Relaxed structures from a DFT study of Mo on Al's site at the 1/2⟨110⟩ edge dislocation in Al (Fm-3m)

They can include metastable forms and reference structures, such as a clean host or a free molecule. Learned potentials proposed many of the starting structures, and made any amorphous part.

The defect in the dipole's cell (Al743Mo), relaxed in PBEsol with the first 502 atoms held:
744
Lattice="44.2214 0 0 0.0733 27.8419 2.4589 0 0 9.8355" pbc="T T T"
Al 5.705 1.381 0.748
Al 17.616 1.38 0.744
Al 8.663 1.494 0.717
Al 11.652 1.538 0.703
Al 14.649 1.497 0.713
Al 26.454 0.918 0.82
Al 23.516 1.069 0.798
Al 2.763 1.239 0.775
Al 20.571 1.227 0.774
Al 23.913 7.932 0.781
Al 21.132 8.079 0.795
Al 18.395 8.247 0.841
Al 4.997 8.258 0.827
Al 7.69 8.405 0.917
Al 15.707 8.394 0.939
Al 10.361 8.413 1.019
Al 13.035 8.398 1.031
Al 7.086 3.719 1.524
Al 16.238 3.718 1.517
Al 10.112 3.793 1.476
Al 13.195 3.79 1.47
Al 25.085 3.265 1.61
Al 22.164 3.411 1.589
Al 4.118 3.578 1.564
Al 19.221 3.568 1.561
Al 25.406 10.202 1.598
Al 22.637 10.352 1.61
Al 3.505 10.539 1.625
Al 19.889 10.521 1.634
Al 28.343 17.11 1.567
Al 25.61 17.272 1.602
Al 22.864 17.443 1.628
Al 0.529 17.454 1.637
Al 3.306 17.599 1.646
Al 20.097 17.596 1.641
Al 6.101 17.719 1.649
Al 17.312 17.719 1.646
Al 8.904 17.8 1.65
Al 11.71 17.828 1.65
Al 14.514 17.8 1.649
Al 6.241 10.697 1.658
Al 17.155 10.689 1.668
Al 8.977 10.79 1.696
Al 11.7 10.8 1.716
Al 14.421 10.78 1.704
Al 11.655 6.036 2.095
Al 8.524 6.027 2.199
Al 14.783 6.018 2.173
Al 32.456 19.421 2.204
Al 35.13 19.397 2.23
Al 5.454 5.922 2.335
Al 17.883 5.912 2.322
Al 29.784 19.413 2.287
Al 37.802 19.424 2.337
Al 23.745 5.62 2.411
Al 20.845 5.761 2.386
Al 24.095 12.63 2.425
Al 21.346 12.799 2.448
Al 27.1 19.546 2.389
Al 40.5 19.578 2.42
Al 24.37 19.717 2.442
Al 1.468 26.739 2.443
Al 22.008 26.727 2.445
Al 4.394 26.88 2.424
Al 19.069 26.879 2.423
Al 7.321 27.003 2.404
Al 16.133 27.007 2.401
Al 4.802 12.976 2.467
Al 18.598 12.964 2.473
Al 7.563 13.094 2.491
Al 10.326 13.146 2.512
Al 13.083 13.143 2.515
Al 15.841 13.085 2.497
Al 43.249 19.729 2.456
Al 1.818 19.867 2.466
Al 21.592 19.866 2.459
Al 4.633 19.992 2.464
Al 18.784 19.995 2.46
Al 7.463 20.091 2.46
Al 10.297 20.148 2.455
Al 13.13 20.15 2.454
Al 15.961 20.096 2.456
Al 27.911 26.417 2.5
Al 24.955 26.569 2.469
Al 22.045 1.147 3.245
Al 4.233 1.311 3.221
Al 19.095 1.305 3.219
Al 7.181 1.444 3.191
Al 16.135 1.446 3.186
Al 10.153 1.526 3.166
Al 13.155 1.528 3.164
Al 22.517 8.003 3.244
Al 25.527 14.91 3.235
Al 24.986 0.992 3.268
Al 19.757 8.16 3.271
Al 6.349 8.34 3.325
Al 17.047 8.333 3.343
Al 22.78 15.08 3.26
Al 20.027 15.244 3.281
Al 3.373 15.255 3.282
Al 6.145 15.385 3.292
Al 17.263 15.379 3.293
Al 8.927 15.467 3.3
Al 11.709 15.494 3.305
Al 14.488 15.464 3.302
Al 26.151 21.96 3.344
Al 41.551 21.98 3.324
Al 0.233 22.114 3.297
Al 23.22 22.108 3.301
Al 3.112 22.243 3.283
Al 20.329 22.245 3.282
Al 5.983 22.359 3.272
Al 8.851 22.444 3.263
Al 14.583 22.448 3.261
Al 17.453 22.364 3.269
Al 11.717 22.477 3.258
Al 9.027 8.428 3.433
Al 38.572 21.845 3.403
Al 11.697 8.394 3.499
Al 14.37 8.41 3.452
Al 29.195 21.825 3.464
Al 32.335 21.783 3.596
Al 35.453 21.777 3.557
Al 11.652 3.796 3.923
Al 20.697 3.488 4.035
Al 17.735 3.647 4
Al 5.596 3.651 4.005
Al 8.59 3.769 3.958
Al 14.726 3.768 3.95
Al 29.711 17.058 4.007
Al 26.977 17.185 4.044
Al 23.627 3.337 4.059
Al 24.019 10.274 4.062
Al 21.261 10.434 4.079
Al 4.874 10.62 4.099
Al 18.521 10.609 4.109
Al 15.787 10.747 4.146
Al 7.609 10.757 4.136
Al 24.239 17.359 4.075
Al 43.371 17.377 4.088
Al 1.915 17.529 4.102
Al 21.483 17.522 4.095
Al 4.702 17.663 4.107
Al 18.706 17.662 4.103
Al 7.502 17.765 4.108
Al 10.307 17.821 4.109
Al 13.113 17.821 4.108
Al 15.914 17.766 4.107
Al 39.931 24.183 4.148
Al 24.828 24.307 4.126
Al 42.873 24.327 4.119
Al 1.567 24.467 4.101
Al 21.895 24.46 4.102
Al 4.472 24.598 4.084
Al 18.979 24.6 4.082
Al 7.372 24.71 4.068
Al 16.072 24.715 4.065
Al 10.271 24.779 4.057
Al 13.17 24.782 4.056
Al 10.341 10.801 4.169
Al 13.059 10.794 4.173
Al 30.812 24.04 4.214
Al 33.891 24.019 4.233
Al 27.795 24.149 4.164
Al 36.945 24.056 4.194
Al 10.096 6.039 4.586
Al 13.213 6.032 4.57
Al 6.968 5.985 4.738
Al 16.353 5.978 4.715
Al 31.12 19.407 4.694
Al 33.794 19.418 4.661
Al 36.464 19.389 4.739
Al 19.376 5.836 4.822
Al 3.973 5.853 4.828
Al 28.445 19.463 4.802
Al 39.144 19.496 4.844
Al 11.724 27.094 4.846
Al 25.187 5.554 4.878
Al 22.299 5.689 4.859
Al 25.473 12.552 4.875
Al 22.72 12.714 4.894
Al 3.424 12.899 4.914
Al 19.973 12.884 4.919
Al 6.181 13.042 4.938
Al 17.221 13.032 4.944
Al 25.742 19.634 4.881
Al 41.868 19.656 4.902
Al 0.419 19.799 4.922
Al 22.986 19.793 4.912
Al 3.223 19.931 4.925
Al 20.191 19.933 4.919
Al 6.047 20.046 4.921
Al 17.374 20.05 4.917
Al 8.88 20.126 4.916
Al 14.546 20.129 4.914
Al 11.713 20.156 4.913
Al 26.432 26.49 4.943
Al 23.481 26.648 4.915
Al 44.226 26.667 4.911
Al 2.931 26.811 4.892
Al 20.538 26.804 4.893
Al 5.857 26.946 4.872
Al 17.601 26.947 4.871
Al 8.787 27.05 4.854
Al 14.664 27.054 4.852
Al 8.945 13.128 4.961
Al 14.462 13.121 4.967
Al 11.705 13.151 4.976
Al 29.393 26.355 4.975
Al 8.663 1.494 5.635
Al 11.652 1.538 5.621
Al 14.649 1.497 5.631
Al 26.454 0.919 5.738
Al 23.516 1.069 5.716
Al 2.763 1.239 5.692
Al 20.571 1.227 5.692
Al 5.705 1.381 5.666
Al 17.616 1.38 5.662
Al 23.913 7.932 5.698
Al 21.132 8.079 5.712
Al 4.997 8.258 5.745
Al 26.903 14.833 5.681
Al 24.154 14.994 5.707
Al 1.99 15.178 5.734
Al 21.405 15.164 5.73
Al 4.758 15.325 5.746
Al 18.647 15.317 5.747
Al 1.674 22.179 5.749
Al 21.772 22.178 5.749
Al 4.548 22.304 5.736
Al 18.89 22.308 5.734
Al 7.418 22.407 5.726
Al 16.018 22.412 5.723
Al 10.284 22.468 5.719
Al 13.15 22.47 5.718
Al 18.395 8.247 5.759
Al 7.69 8.405 5.835
Al 7.536 15.433 5.756
Al 15.876 15.428 5.757
Al 10.318 15.488 5.762
Al 13.099 15.486 5.763
Al 27.652 21.885 5.85
Al 40.076 21.911 5.812
Al 24.678 22.036 5.776
Al 43.008 22.048 5.767
Al 10.361 8.413 5.937
Al 13.035 8.397 5.948
Al 15.707 8.394 5.856
Al 37.025 21.797 5.938
Al 30.769 21.792 6.005
Al 33.892 21.778 6.059
Al 7.086 3.719 6.442
Al 16.238 3.718 6.435
Al 10.112 3.792 6.393
Al 13.195 3.789 6.388
Al 25.085 3.265 6.528
Al 22.164 3.411 6.507
Al 4.118 3.578 6.481
Al 19.221 3.568 6.479
Al 25.406 10.202 6.516
Al 22.637 10.352 6.528
Al 3.505 10.539 6.543
Al 28.343 17.11 6.485
Al 25.61 17.272 6.52
Al 22.864 17.443 6.545
Al 20.435 24.532 6.55
Al 5.922 24.658 6.534
Al 17.525 24.662 6.532
Al 8.822 24.752 6.52
Al 11.72 24.79 6.514
Al 14.621 24.756 6.518
Al 19.889 10.521 6.552
Al 6.241 10.697 6.576
Al 17.155 10.689 6.586
Al 8.977 10.79 6.614
Al 11.7 10.8 6.634
Al 14.421 10.78 6.622
Al 0.529 17.454 6.555
Al 3.306 17.599 6.564
Al 20.097 17.596 6.559
Al 6.101 17.719 6.567
Al 17.312 17.719 6.564
Al 8.904 17.8 6.567
Al 11.71 17.828 6.567
Al 14.514 17.8 6.566
Al 29.296 24.082 6.648
Al 38.444 24.113 6.628
Al 26.307 24.227 6.601
Al 41.407 24.255 6.591
Al 0.112 24.398 6.568
Al 23.359 24.385 6.572
Al 3.02 24.534 6.551
Al 32.348 24.023 6.691
Al 35.428 24.026 6.677
Al 11.655 6.036 7.013
Al 8.525 6.027 7.116
Al 14.782 6.018 7.09
Al 32.456 19.421 7.122
Al 35.13 19.397 7.148
Al 17.883 5.912 7.24
Al 29.784 19.413 7.205
Al 23.745 5.62 7.328
Al 20.845 5.761 7.304
Al 5.454 5.922 7.253
Al 24.095 12.63 7.343
Al 37.801 19.424 7.254
Al 27.1 19.546 7.307
Al 40.499 19.578 7.338
Al 4.394 26.88 7.342
Al 19.069 26.879 7.341
Al 7.321 27.003 7.321
Al 16.133 27.007 7.319
Al 10.255 27.081 7.307
Al 13.195 27.084 7.307
Al 21.346 12.799 7.365
Al 4.802 12.976 7.385
Al 18.598 12.964 7.391
Al 7.563 13.094 7.408
Al 10.326 13.146 7.43
Al 13.083 13.143 7.433
Al 15.841 13.085 7.415
Al 24.37 19.717 7.36
Al 43.249 19.729 7.374
Al 1.818 19.867 7.383
Al 21.592 19.866 7.376
Al 4.633 19.992 7.382
Al 18.784 19.995 7.377
Al 7.463 20.091 7.377
Al 10.297 20.148 7.373
Al 13.13 20.15 7.372
Al 15.961 20.096 7.374
Al 27.911 26.417 7.418
Al 24.955 26.569 7.387
Al 1.468 26.739 7.361
Al 22.008 26.727 7.363
Al 4.233 1.311 8.139
Al 19.095 1.305 8.136
Al 7.181 1.444 8.108
Al 16.135 1.446 8.104
Al 10.153 1.526 8.083
Al 13.154 1.528 8.081
Al 24.986 0.992 8.185
Al 22.045 1.147 8.163
Al 22.518 8.003 8.161
Al 19.757 8.159 8.188
Al 6.349 8.34 8.242
Al 25.527 14.91 8.153
Al 22.78 15.08 8.178
Al 20.027 15.244 8.198
Al 3.373 15.255 8.199
Al 6.145 15.385 8.21
Al 17.263 15.379 8.211
Al 8.927 15.467 8.218
Al 11.709 15.494 8.223
Al 14.488 15.464 8.22
Al 41.551 21.98 8.242
Al 0.233 22.114 8.215
Al 23.22 22.108 8.219
Al 3.112 22.243 8.201
Al 20.329 22.245 8.2
Al 5.983 22.359 8.19
Al 8.851 22.444 8.18
Al 14.583 22.448 8.178
Al 17.453 22.364 8.187
Al 11.717 22.477 8.176
Al 17.047 8.334 8.26
Al 38.571 21.845 8.321
Al 26.151 21.96 8.262
Al 9.026 8.428 8.35
Al 11.697 8.394 8.416
Al 14.37 8.41 8.369
Al 29.195 21.825 8.382
Al 32.335 21.783 8.514
Al 35.454 21.777 8.475
Al 11.652 3.796 8.841
Al 17.735 3.647 8.917
Al 5.597 3.651 8.922
Al 8.59 3.769 8.875
Al 14.726 3.768 8.867
Al 29.711 17.058 8.924
Al 23.627 3.337 8.976
Al 20.697 3.488 8.953
Al 24.019 10.274 8.979
Al 21.261 10.434 8.996
Al 4.874 10.62 9.017
Al 18.522 10.609 9.026
Al 26.977 17.185 8.961
Al 24.239 17.359 8.993
Al 43.371 17.377 9.005
Al 1.915 17.529 9.019
Al 21.483 17.522 9.012
Al 4.702 17.663 9.024
Al 18.706 17.662 9.021
Al 7.502 17.765 9.025
Al 10.307 17.821 9.026
Al 13.113 17.821 9.025
Al 15.914 17.766 9.024
Al 24.828 24.307 9.044
Al 42.874 24.327 9.037
Al 1.567 24.467 9.018
Al 21.895 24.46 9.019
Al 4.472 24.598 9.001
Al 18.979 24.6 8.999
Al 7.372 24.71 8.985
Al 16.072 24.715 8.983
Al 10.271 24.779 8.975
Al 13.17 24.782 8.974
Al 15.787 10.747 9.063
Al 7.609 10.757 9.053
Al 10.341 10.801 9.086
Al 13.059 10.794 9.09
Al 30.812 24.04 9.132
Al 27.795 24.149 9.081
Al 36.945 24.057 9.111
Al 39.931 24.182 9.066
Al 33.891 24.019 9.151
Al 10.095 6.039 9.503
Al 13.213 6.032 9.488
Al 16.352 5.978 9.631
Al 31.12 19.407 9.612
Al 33.794 19.418 9.578
Al 19.376 5.836 9.739
Al 3.973 5.853 9.745
Al 6.968 5.985 9.654
Al 36.464 19.389 9.656
Al 28.445 19.463 9.719
Al 25.187 5.554 9.795
Al 22.299 5.689 9.777
Al 25.473 12.552 9.792
Al 22.72 12.714 9.812
Al 3.424 12.899 9.832
Al 19.973 12.884 9.837
Al 39.145 19.496 9.761
Al 25.742 19.634 9.798
Al 41.868 19.656 9.819
Al 0.419 19.799 9.839
Al 22.986 19.793 9.829
Al 3.223 19.932 9.842
Al 20.191 19.933 9.836
Al 6.047 20.046 9.838
Al 17.374 20.05 9.834
Al 8.88 20.126 9.833
Al 14.546 20.129 9.831
Al 11.713 20.156 9.83
Al 23.481 26.648 9.833
Al 44.226 26.667 9.828
Al 2.931 26.811 9.81
Al 20.538 26.804 9.81
Al 5.857 26.946 9.79
Al 17.601 26.948 9.788
Al 8.787 27.05 9.771
Al 11.724 27.094 9.764
Al 14.664 27.054 9.77
Al 6.181 13.042 9.855
Al 17.221 13.032 9.861
Al 8.945 13.128 9.878
Al 14.462 13.122 9.884
Al 11.705 13.151 9.893
Al 29.393 26.355 9.893
Al 26.432 26.49 9.86
Al 26.903 14.833 10.599
Al 24.154 14.994 10.624
Al 21.405 15.164 10.648
Al 7.418 22.407 10.643
Al 16.018 22.412 10.64
Al 10.284 22.468 10.636
Al 13.15 22.47 10.635
Al 1.99 15.178 10.651
Al 4.758 15.325 10.664
Al 18.647 15.317 10.664
Al 7.536 15.433 10.673
Al 15.876 15.428 10.674
Al 10.318 15.488 10.68
Al 13.099 15.486 10.681
Al 40.076 21.911 10.729
Al 24.677 22.036 10.693
Al 43.008 22.048 10.684
Al 1.674 22.179 10.666
Al 21.772 22.178 10.667
Al 4.548 22.304 10.654
Al 18.89 22.308 10.651
Al 27.652 21.885 10.767
Al 30.769 21.792 10.922
Al 37.025 21.797 10.855
Al 33.892 21.778 10.976
Al 17.525 24.662 11.449
Al 8.822 24.751 11.437
Al 11.72 24.79 11.431
Al 14.621 24.756 11.435
Al 38.444 24.113 11.545
Al 26.307 24.227 11.519
Al 41.407 24.255 11.508
Al 0.112 24.398 11.485
Al 23.359 24.385 11.489
Al 3.02 24.534 11.468
Al 20.435 24.532 11.468
Al 5.922 24.658 11.452
Al 32.348 24.023 11.608
Al 35.428 24.026 11.594
Al 29.296 24.082 11.565
Al 10.255 27.081 12.225
Al 13.195 27.084 12.224
Al 29.395 0.799 0.841
Al 38.194 0.836 0.837
Al 41.122 0.959 0.817
Al 44.05 1.097 0.795
Al 29.559 7.708 0.783
Al 32.411 7.679 0.798
Al 35.245 7.67 0.839
Al 38.016 7.726 0.831
Al 26.729 7.804 0.782
Al 40.845 7.848 0.785
Al 43.678 7.963 0.772
Al 2.249 8.104 0.787
Al 32.334 0.735 0.855
Al 35.272 0.75 0.851
Al 31.078 17.031 1.534
Al 33.796 17.017 1.524
Al 33.8 3.036 1.648
Al 27.994 3.139 1.628
Al 30.903 3.06 1.639
Al 36.696 3.115 1.633
Al 39.593 3.181 1.627
Al 42.495 3.305 1.603
Al 1.188 3.436 1.588
Al 30.983 10.015 1.584
Al 33.764 10.012 1.576
Al 36.601 9.966 1.63
Al 28.195 10.08 1.594
Al 39.436 10.132 1.578
Al 42.205 10.238 1.589
Al 0.75 10.377 1.605
Al 36.522 17.03 1.55
Al 39.258 17.137 1.587
Al 41.995 17.298 1.619
Al 29.503 5.394 2.433
Al 26.628 5.493 2.426
Al 38.062 5.466 2.446
Al 40.939 5.537 2.433
Al 43.837 5.653 2.406
Al 2.51 5.785 2.388
Al 32.395 12.334 2.392
Al 35.187 12.293 2.394
Al 29.625 12.377 2.401
Al 37.967 12.354 2.404
Al 26.855 12.481 2.41
Al 40.751 12.513 2.413
Al 43.51 12.656 2.428
Al 2.046 12.818 2.446
Al 32.396 5.359 2.451
Al 35.265 5.406 2.454
Al 30.882 26.31 2.529
Al 33.881 26.282 2.539
Al 36.864 26.334 2.522
Al 39.817 26.454 2.492
Al 42.758 26.596 2.463
Al 1.298 1.166 3.243
Al 30.972 7.68 3.244
Al 33.856 7.662 3.245
Mo 36.632 7.697 3.245
Al 28.143 7.753 3.241
Al 39.403 7.777 3.238
Al 25.318 7.866 3.239
Al 42.276 7.899 3.233
Al 0.858 8.034 3.237
Al 31.041 14.689 3.191
Al 33.802 14.657 3.183
Al 36.558 14.659 3.201
Al 28.28 14.768 3.212
Al 39.316 14.783 3.222
Al 42.076 14.937 3.248
Al 33.807 0.732 3.311
Al 30.859 0.751 3.303
Al 36.734 0.811 3.3
Al 27.922 0.852 3.289
Al 39.657 0.895 3.283
Al 42.592 1.022 3.259
Al 3.63 8.179 3.261
Al 0.611 15.098 3.267
Al 2.649 3.507 4.035
Al 35.227 9.95 4.037
Al 32.418 9.981 4.037
Al 37.975 10.004 4.035
Al 40.773 10.152 4.039
Al 32.44 17.015 3.984
Al 35.16 17.011 3.991
Al 37.887 17.068 4.025
Al 32.339 3.026 4.101
Al 29.449 3.09 4.093
Al 35.249 3.08 4.1
Al 26.541 3.2 4.078
Al 38.147 3.154 4.091
Al 41.06 3.226 4.072
Al 43.951 3.366 4.054
Al 29.599 10.039 4.051
Al 26.8 10.138 4.054
Al 43.58 10.303 4.059
Al 2.127 10.458 4.073
Al 40.623 17.211 4.064
Al 33.798 12.315 4.848
Al 33.761 5.32 4.912
Al 28.065 5.442 4.891
Al 30.924 5.358 4.904
Al 36.665 5.431 4.859
Al 39.571 5.449 4.899
Al 42.412 5.584 4.88
Al 1.06 5.721 4.857
Al 31.019 12.338 4.856
Al 36.579 12.309 4.858
Al 28.24 12.422 4.863
Al 39.358 12.44 4.864
Al 42.127 12.573 4.879
Al 0.669 12.737 4.894
Al 41.289 26.525 4.935
Al 32.38 26.286 4.995
Al 35.381 26.301 4.991
Al 38.34 26.392 4.966
Al 38.019 7.735 5.647
Al 32.423 14.663 5.639
Al 35.181 14.662 5.646
Al 38.199 0.829 5.745
Al 41.129 0.951 5.731
Al 44.054 1.093 5.712
Al 29.56 7.713 5.704
Al 32.41 7.652 5.695
Al 35.243 7.678 5.654
Al 26.729 7.806 5.698
Al 40.847 7.823 5.683
Al 43.678 7.968 5.694
Al 2.248 8.105 5.704
Al 29.663 14.716 5.657
Al 37.936 14.725 5.669
Al 40.696 14.849 5.691
Al 43.451 15.013 5.715
Al 32.33 0.727 5.768
Al 35.271 0.744 5.761
Al 29.391 0.794 5.758
Al 33.798 17.011 6.44
Al 27.993 3.14 6.544
Al 36.696 3.072 6.542
Al 39.606 3.164 6.543
Al 42.508 3.292 6.528
Al 1.189 3.437 6.503
Al 31.016 9.998 6.496
Al 33.828 9.978 6.498
Al 28.199 10.082 6.511
Al 39.373 10.097 6.496
Al 42.174 10.22 6.497
Al 0.745 10.38 6.522
Al 31.078 17.03 6.45
Al 36.522 17.03 6.465
Al 39.256 17.131 6.502
Al 41.995 17.296 6.536
Al 30.891 3.047 6.563
Al 33.792 3.021 6.565
Al 36.602 10.039 6.574
Al 35.229 5.362 7.308
Al 38.1 5.426 7.3
Al 26.624 5.493 7.342
Al 43.841 5.654 7.327
Al 2.513 5.785 7.303
Al 32.407 12.321 7.307
Al 35.186 12.338 7.322
Al 29.628 12.372 7.316
Al 37.968 12.396 7.329
Al 26.855 12.481 7.328
Al 40.744 12.502 7.327
Al 43.511 12.652 7.343
Al 32.358 5.34 7.373
Al 29.5 5.396 7.358
Al 40.977 5.522 7.351
Al 2.048 12.818 7.363
Al 30.881 26.309 7.446
Al 36.864 26.337 7.436
Al 39.819 26.451 7.407
Al 42.759 26.595 7.379
Al 33.881 26.278 7.455
Al 42.278 7.899 8.15
Al 31.042 14.685 8.105
Al 33.8 14.667 8.097
Al 36.557 14.689 8.121
Al 28.282 14.766 8.127
Al 39.318 14.79 8.138
Al 33.8 0.724 8.231
Al 30.863 0.754 8.227
Al 36.735 0.78 8.215
Al 27.926 0.854 8.209
Al 39.663 0.885 8.203
Al 42.588 1.024 8.183
Al 1.295 1.169 8.163
Al 30.972 7.682 8.164
Al 33.802 7.662 8.165
Al 36.63 7.697 8.161
Al 28.137 7.753 8.159
Al 39.458 7.782 8.152
Al 25.318 7.866 8.156
Al 0.863 8.034 8.154
Al 3.63 8.179 8.178
Al 42.074 14.934 8.161
Al 0.609 15.096 8.182
Al 32.44 17.02 8.901
Al 35.158 17.013 8.908
Al 37.889 17.068 8.944
Al 32.351 3.038 9.025
Al 35.247 3.039 9.006
Al 29.449 3.096 9.014
Al 38.148 3.114 8.994
Al 26.541 3.2 8.995
Al 41.044 3.238 8.995
Al 43.952 3.372 8.974
Al 2.649 3.507 8.952
Al 29.593 10.04 8.966
Al 32.387 9.998 8.954
Al 35.198 9.993 9.014
Al 26.797 10.138 8.973
Al 38.005 10.052 9.015
Al 40.808 10.172 8.955
Al 43.586 10.304 8.97
Al 2.131 10.458 8.991
Al 40.624 17.215 8.98
Al 36.663 5.364 9.744
Al 28.067 5.439 9.808
Al 30.957 5.374 9.832
Al 33.833 5.354 9.831
Al 39.495 5.481 9.814
Al 42.379 5.599 9.804
Al 1.059 5.719 9.775
Al 33.789 12.331 9.766
Al 28.236 12.423 9.782
Al 31.007 12.35 9.767
Al 36.577 12.36 9.787
Al 39.362 12.453 9.781
Al 42.136 12.585 9.792
Al 0.672 12.738 9.813
Al 32.377 26.283 9.913
Al 35.377 26.3 9.909
Al 38.344 26.389 9.882
Al 41.291 26.521 9.852
Al 29.66 14.72 10.575
Al 32.42 14.67 10.559
Al 35.178 14.673 10.571
Al 37.938 14.734 10.593
Al 40.698 14.858 10.612
Al 43.454 15.017 10.634
